Relaxed structures: Pmmn Cu3Al(100) on Fd-3m TiW(111) [bcc (111)]

3 cells of Cu3Al(100) on 4 of TiW(111), with [001] along [10-1]; the film is strained by +1.6% and −0.3% in the plane and −0.2% along its normal. The learned potential PET-MAD placed the film on the substrate, for up to three pairs of terminations. DFT then relaxed up to 6 Å on each side of the interface, with the rest of the substrate held and the rest of the film rigid, and the same atoms of each slab alone.

The interface (18 Al, 54 Cu, 32 Ti and 32 W atoms), relaxed in r2SCAN+rVV10:
136
Lattice="4.4839 0 0 0 15.5325 0 0 0 40.32" pbc="T T F"
Ti 2.245 3.881 7.245
Ti 0.004 7.764 7.245
Ti 2.245 11.647 7.245
Ti 0.004 15.53 7.245
W 2.247 1.287 8.242
W 0.005 5.17 8.242
W 2.247 9.053 8.242
W 0.005 12.937 8.242
W 0.003 2.584 8.937
W 2.245 6.467 8.937
W 0.003 10.35 8.937
W 2.245 14.233 8.937
Ti 0 0 9.912
Ti 2.242 3.883 9.912
Ti 0 7.766 9.912
Ti 2.242 11.649 9.912
Ti 2.242 1.294 10.855
Ti 0 5.177 10.855
Ti 2.242 9.06 10.855
Ti 0 12.943 10.855
W 4.483 2.588 11.749
W 2.241 6.471 11.749
W 4.483 10.354 11.749
W 2.241 14.238 11.749
W 0 0 12.658
W 2.242 3.883 12.658
W 0 7.766 12.658
W 2.242 11.649 12.658
Ti 2.242 1.294 13.573
Ti 0 5.178 13.573
Ti 2.242 9.061 13.573
Ti 0 12.944 13.573
Ti 0 2.589 14.488
Ti 2.242 6.472 14.488
Ti 0 10.355 14.488
Ti 2.242 14.238 14.488
W 0 0 15.403
W 2.242 3.883 15.403
W 0 7.766 15.403
W 2.242 11.649 15.403
W 2.211 1.32 16.31
W 2.273 9.04 16.33
W 0.007 12.941 16.281
W 0.008 5.168 16.353
Ti 4.431 2.626 17.247
Ti 0.049 10.332 17.24
Ti 2.232 14.256 17.173
Ti 2.295 6.443 17.295
Ti 2.287 11.641 18.05
Ti 4.431 0.041 18.058
Ti 0.082 7.726 18.106
Ti 2.173 3.894 18.223
W 0.022 12.964 18.977
W 2.132 1.304 19.055
W 2.353 9.079 19.094
W 0 5.14 19.203
W 2.196 14.278 19.847
W 4.29 2.569 19.972
W 0.139 10.392 19.959
W 2.361 6.374 20.065
Ti 4.356 0.012 20.716
Ti 0.236 7.701 20.692
Ti 2.361 11.793 20.666
Ti 1.841 3.528 21.186
Cu 0.191 13.008 21.611
Cu 2.083 1.004 21.737
Al 2.843 9.395 21.829
Al 3.916 4.828 22.088
Cu 4.213 2.109 22.563
Cu 1.474 5.867 22.566
Cu 0.767 10.689 22.591
Al 2.549 14.088 22.557
Cu 3.362 7.226 22.79
Cu 1.04 8.293 22.976
Cu 3.09 11.64 23.005
Cu 0.39 15.159 23.044
Al 1.814 1.957 24.196
Cu 1.905 4.498 24.573
Cu 4.212 5.84 24.619
Cu 4.114 3.345 24.651
Cu 1.944 9.806 24.705
Cu 3.999 13.574 24.678
Cu 3.999 0.825 24.839
Cu 4.095 8.471 24.845
Al 1.726 12.382 24.786
Al 1.943 7.087 24.875
Cu 4.194 10.964 24.943
Cu 1.869 14.946 24.883
Cu 1.141 3.272 26.731
Cu 1.151 0.75 26.801
Cu 3.369 2.04 26.833
Al 3.373 4.588 26.771
Cu 1.125 5.826 26.824
Cu 1.161 8.451 26.829
Cu 3.399 12.355 26.844
Cu 3.433 7.133 26.868
Al 3.384 9.722 26.898
Cu 1.188 11.038 26.892
Cu 1.116 13.631 26.86
Al 3.411 14.942 26.854
Cu 4.135 0.689 28.917
Al 1.881 1.987 28.916
Cu 4.135 3.284 28.918
Cu 1.888 4.575 28.921
Cu 4.135 5.867 28.917
Al 1.881 7.165 28.916
Cu 4.135 8.462 28.918
Cu 1.888 9.752 28.921
Cu 4.135 11.044 28.917
Al 1.881 12.342 28.916
Cu 4.135 13.639 28.918
Cu 1.888 14.93 28.921
Cu 1.143 0.702 30.981
Cu 3.379 1.986 30.974
Cu 1.144 3.272 30.981
Al 3.392 4.576 30.992
Cu 1.143 5.88 30.981
Cu 3.379 7.163 30.974
Cu 1.144 8.449 30.981
Al 3.392 9.754 30.992
Cu 1.143 11.057 30.981
Cu 3.379 12.341 30.974
Cu 1.144 13.627 30.981
Al 3.392 14.931 30.992
Cu 4.129 0.693 33.046
Cu 4.129 3.28 33.045
Cu 1.887 4.575 33.043
Cu 4.129 5.87 33.046
Cu 4.129 8.458 33.045
Cu 1.887 9.752 33.043
Cu 4.129 11.047 33.046
Cu 4.129 13.635 33.045
Cu 1.887 14.93 33.043
Al 1.891 1.987 33.135
Al 1.891 7.165 33.135
Al 1.891 12.342 33.135

The strained slab of Pmmn Cu3Al(100) alone (18 Al and 54 Cu atoms), relaxed in r2SCAN+rVV10:
72
Lattice="4.4839 0 0 0 15.5325 0 0 0 24" pbc="T T F"
Al 3.391 4.575 6.733
Al 3.391 9.753 6.732
Al 3.391 14.93 6.733
Cu 1.159 0.691 6.82
Cu 3.404 1.986 6.828
Cu 1.159 3.282 6.82
Cu 1.159 5.868 6.82
Cu 3.404 7.164 6.828
Cu 1.159 8.46 6.82
Cu 1.159 11.046 6.82
Cu 3.403 12.341 6.828
Cu 1.159 13.637 6.82
Cu 4.142 0.679 8.879
Al 1.892 1.987 8.873
Cu 4.143 3.295 8.879
Cu 1.901 4.575 8.899
Cu 4.142 5.857 8.879
Al 1.892 7.164 8.873
Cu 4.143 8.472 8.879
Cu 1.901 9.753 8.899
Cu 4.143 11.034 8.879
Al 1.893 12.342 8.874
Cu 4.143 13.65 8.879
Cu 1.901 14.931 8.899
Cu 1.155 0.698 10.955
Cu 3.414 1.987 10.955
Cu 1.155 3.275 10.955
Al 3.405 4.575 10.965
Cu 1.155 5.875 10.955
Cu 3.415 7.164 10.955
Cu 1.155 8.453 10.955
Al 3.405 9.753 10.965
Cu 1.155 11.053 10.955
Cu 3.415 12.342 10.955
Cu 1.155 13.63 10.955
Al 3.405 14.93 10.965
Cu 4.148 0.689 13.032
Al 1.894 1.987 13.031
Cu 4.148 3.284 13.034
Cu 1.901 4.575 13.036
Cu 4.148 5.867 13.032
Al 1.894 7.165 13.031
Cu 4.148 8.461 13.034
Cu 1.901 9.752 13.036
Cu 4.148 11.044 13.032
Al 1.894 12.342 13.031
Cu 4.148 13.639 13.034
Cu 1.901 14.93 13.036
Cu 1.156 0.702 15.096
Cu 3.392 1.986 15.089
Cu 1.157 3.272 15.097
Al 3.405 4.576 15.107
Cu 1.156 5.88 15.096
Cu 3.392 7.163 15.089
Cu 1.157 8.449 15.097
Al 3.405 9.754 15.107
Cu 1.156 11.057 15.096
Cu 3.392 12.341 15.089
Cu 1.157 13.627 15.097
Al 3.405 14.931 15.107
Cu 4.143 0.692 17.161
Al 1.904 1.987 17.25
Cu 4.142 3.28 17.16
Cu 1.9 4.575 17.158
Cu 4.143 5.87 17.161
Al 1.904 7.165 17.25
Cu 4.142 8.458 17.16
Cu 1.9 9.752 17.158
Cu 4.143 11.047 17.161
Al 1.904 12.342 17.25
Cu 4.142 13.635 17.16
Cu 1.9 14.93 17.158

The interface (18 Al, 54 Cu, 32 Ti and 32 W atoms), relaxed in r2SCAN+rVV10:
136
Lattice="4.4839 0 0 0 15.5325 0 0 0 40.32" pbc="T T F"
W 2.242 3.878 7.356
W 0.001 7.761 7.356
W 2.242 11.644 7.356
W 0.001 15.527 7.356
W 2.245 1.29 8.066
W 0.003 5.173 8.066
W 2.245 9.056 8.066
W 0.003 12.939 8.066
Ti 0.002 2.585 8.752
Ti 2.244 6.468 8.752
Ti 0.002 10.351 8.752
Ti 2.244 14.234 8.752
Ti 0 -0.001 9.828
Ti 2.242 3.882 9.828
Ti 0 7.765 9.828
Ti 2.242 11.648 9.828
W 2.241 1.292 10.722
W 4.483 5.175 10.722
W 2.241 9.059 10.722
W 4.483 12.942 10.722
W 4.483 2.588 11.628
W 2.241 6.471 11.628
W 4.483 10.354 11.628
W 2.241 14.238 11.628
Ti 0 0 12.534
Ti 2.242 3.883 12.534
Ti 0 7.766 12.534
Ti 2.242 11.649 12.534
Ti 2.242 1.294 13.449
Ti 0 5.178 13.449
Ti 2.242 9.061 13.449
Ti 0 12.944 13.449
W 0 2.589 14.364
W 2.242 6.472 14.364
W 0 10.355 14.364
W 2.242 14.238 14.364
W 0 0 15.28
W 2.242 3.883 15.28
W 0 7.766 15.28
W 2.242 11.649 15.28
Ti 4.476 12.94 16.143
Ti 2.206 1.338 16.197
Ti 0.017 5.157 16.229
Ti 2.261 9.044 16.202
Ti 2.208 14.259 17.047
Ti 4.396 2.643 17.14
Ti 2.288 6.44 17.141
Ti 0.043 10.35 17.108
W 2.282 11.65 17.948
W 4.414 0.041 17.962
W 0.082 7.739 17.982
W 2.153 3.888 18.119
W 0.013 12.967 18.813
W 2.075 1.322 18.887
W 2.398 9.047 18.917
W 0.049 5.161 19.016
Ti 2.139 14.297 19.76
Ti 4.155 2.63 19.902
Ti 2.473 6.334 20.018
Ti 0.219 10.392 19.954
Ti 0.367 7.708 20.539
Ti 2.495 11.84 20.544
Ti 4.316 15.521 20.589
Ti 1.677 3.53 21.087
Cu 0.275 13.009 21.475
Cu 2.047 1.007 21.552
Al 2.765 9.288 21.595
Al 3.764 4.626 22.264
Cu 1.288 5.901 22.421
Cu 4.181 2.013 22.468
Cu 0.925 10.764 22.544
Al 2.64 14.065 22.512
Cu 3.318 7.126 22.652
Cu 0.936 8.357 22.865
Cu 3.222 11.575 22.867
Cu 0.483 15.116 22.911
Al 1.777 1.85 24.078
Cu 1.836 4.421 24.388
Cu 4.048 3.231 24.582
Cu 4.134 5.757 24.572
Cu 1.944 9.701 24.649
Cu 4.045 13.497 24.58
Cu 3.962 0.69 24.718
Al 1.867 7.023 24.731
Al 1.768 12.266 24.654
Cu 4.051 8.336 24.776
Cu 4.205 10.844 24.847
Cu 1.856 14.823 24.817
Cu 1.11 3.172 26.616
Cu 1.12 0.646 26.703
Cu 3.341 1.92 26.726
Al 3.328 4.474 26.68
Cu 1.089 5.725 26.708
Cu 1.129 8.346 26.74
Cu 3.378 12.247 26.739
Cu 3.377 7.02 26.775
Al 3.362 9.621 26.81
Cu 1.169 10.939 26.804
Cu 1.097 13.508 26.761
Al 3.398 14.832 26.765
Cu 4.105 0.582 28.82
Al 1.851 1.88 28.819
Cu 4.105 3.177 28.822
Cu 1.858 4.468 28.824
Cu 4.105 5.759 28.82
Al 1.851 7.058 28.819
Cu 4.105 8.354 28.822
Cu 1.858 9.645 28.824
Cu 4.105 10.937 28.82
Al 1.851 12.235 28.819
Cu 4.105 13.532 28.822
Cu 1.858 14.823 28.824
Cu 1.113 0.595 30.884
Cu 3.349 1.878 30.877
Cu 1.115 3.164 30.885
Al 3.362 4.469 30.895
Cu 1.113 5.772 30.884
Cu 3.349 7.056 30.877
Cu 1.115 8.342 30.885
Al 3.362 9.646 30.895
Cu 1.113 10.95 30.884
Cu 3.349 12.233 30.877
Cu 1.115 13.52 30.885
Al 3.362 14.824 30.895
Cu 4.1 0.585 32.949
Cu 4.099 3.173 32.948
Cu 1.857 4.468 32.946
Cu 4.1 5.763 32.949
Cu 4.099 8.351 32.948
Cu 1.857 9.645 32.946
Cu 4.1 10.94 32.949
Cu 4.099 13.528 32.948
Cu 1.857 14.823 32.946
Al 1.861 1.88 33.038
Al 1.861 7.057 33.038
Al 1.861 12.235 33.038

The interface (18 Al, 54 Cu, 32 Ti and 32 W atoms), relaxed in r2SCAN+rVV10:
136
Lattice="4.4839 0 0 0 15.5325 0 0 0 40.32" pbc="T T F"
Ti 4.479 2.585 7.285
Ti 2.237 6.468 7.285
Ti 4.479 10.351 7.285
Ti 2.237 14.234 7.285
Ti 2.243 3.88 8.15
Ti 0.001 7.763 8.15
Ti 2.243 11.646 8.15
Ti 0.001 15.529 8.15
W 2.246 1.294 8.902
W 0.004 5.177 8.902
W 2.246 9.06 8.902
W 0.004 12.944 8.902
W 4.483 2.588 9.861
W 2.241 6.471 9.861
W 4.483 10.354 9.861
W 2.241 14.237 9.861
Ti 4.482 -0.001 10.802
Ti 2.24 3.882 10.802
Ti 4.482 7.766 10.802
Ti 2.24 11.649 10.802
Ti 2.242 1.294 11.712
Ti 0 5.178 11.712
Ti 2.242 9.061 11.712
Ti 0 12.944 11.712
W 0 2.589 12.61
W 2.242 6.472 12.61
W 0 10.355 12.61
W 2.242 14.238 12.61
W 0 0 13.525
W 2.242 3.883 13.525
W 0 7.766 13.525
W 2.242 11.649 13.525
Ti 2.242 1.294 14.441
Ti 0 5.178 14.441
Ti 2.242 9.061 14.441
Ti 0 12.944 14.441
Ti 0 2.589 15.356
Ti 2.242 6.472 15.356
Ti 0 10.355 15.356
Ti 2.242 14.238 15.356
W 4.482 0.012 16.308
W 2.255 3.89 16.309
W 0.003 7.767 16.301
W 2.227 11.66 16.275
W 2.256 1.304 17.189
W 0.026 5.182 17.185
W 2.221 9.067 17.163
W 4.454 12.949 17.175
Ti 0.026 2.603 18.043
Ti 2.275 6.48 18.031
Ti 4.442 10.351 18.029
Ti 2.217 14.265 18.041
Ti 2.186 11.678 19.027
Ti 4.48 0 19.207
Ti 2.29 3.907 19.206
Ti 0.017 7.785 19.193
W 2.268 1.3 19.973
W 0.061 5.198 19.988
W 2.188 9.111 19.951
W 4.404 12.907 19.965
W 0.023 2.579 20.529
W 2.284 6.501 20.499
W 2.151 14.207 20.539
W 4.362 10.324 20.568
Al 1.904 11.49 21.798
Cu 3.457 4.597 22.383
Cu 1.216 8.521 22.404
Al 1.333 0.745 22.486
Cu 3.727 14.977 22.465
Cu 1.35 3.34 22.573
Cu 3.534 7.265 22.587
Cu 3.979 12.35 22.596
Cu 3.49 1.982 22.717
Al 1.149 5.847 22.721
Cu 3.408 9.744 22.775
Cu 1.468 13.746 22.857
Al 4.285 3.386 24.645
Cu 2.015 7.237 24.647
Cu 2.089 12.276 24.623
Cu 4.345 0.737 24.682
Cu 2.041 2.077 24.706
Cu 2.056 4.636 24.681
Cu 4.218 5.938 24.712
Al 4.288 8.491 24.706
Cu 1.995 9.776 24.727
Cu 4.285 11.069 24.702
Al 4.28 13.687 24.716
Cu 2.133 15.089 24.716
Cu 3.564 2.05 26.746
Cu 1.359 13.691 26.735
Al 1.327 0.756 26.782
Cu 1.323 3.344 26.78
Cu 3.536 4.626 26.767
Al 1.299 5.931 26.751
Cu 3.52 7.229 26.775
Cu 1.307 8.508 26.792
Cu 3.546 9.808 26.776
Al 1.313 11.118 26.774
Cu 3.552 12.404 26.775
Cu 3.583 14.984 26.785
Cu 2.054 2.042 28.849
Al 4.284 3.34 28.848
Cu 2.054 7.219 28.849
Al 4.284 8.518 28.848
Cu 2.054 12.397 28.849
Al 4.284 13.695 28.848
Cu 4.292 0.75 28.853
Cu 2.054 4.637 28.85
Cu 4.292 5.928 28.853
Cu 2.054 9.814 28.85
Cu 4.292 11.105 28.853
Cu 2.054 14.992 28.85
Al 1.312 0.751 30.924
Cu 3.546 2.055 30.913
Cu 1.298 3.338 30.906
Cu 3.548 4.624 30.913
Al 1.312 5.929 30.924
Cu 3.546 7.232 30.913
Cu 1.298 8.516 30.906
Cu 3.548 9.802 30.913
Al 1.312 11.106 30.924
Cu 3.546 12.41 30.913
Cu 1.298 13.693 30.906
Cu 3.548 14.979 30.913
Cu 4.29 0.75 32.975
Cu 2.049 2.045 32.977
Cu 2.049 4.633 32.977
Cu 4.29 5.928 32.975
Cu 2.049 7.223 32.977
Cu 2.049 9.81 32.977
Cu 4.29 11.105 32.975
Cu 2.049 12.4 32.977
Cu 2.049 14.988 32.977
Al 4.294 3.34 33.066
Al 4.294 8.517 33.066
Al 4.294 13.695 33.066
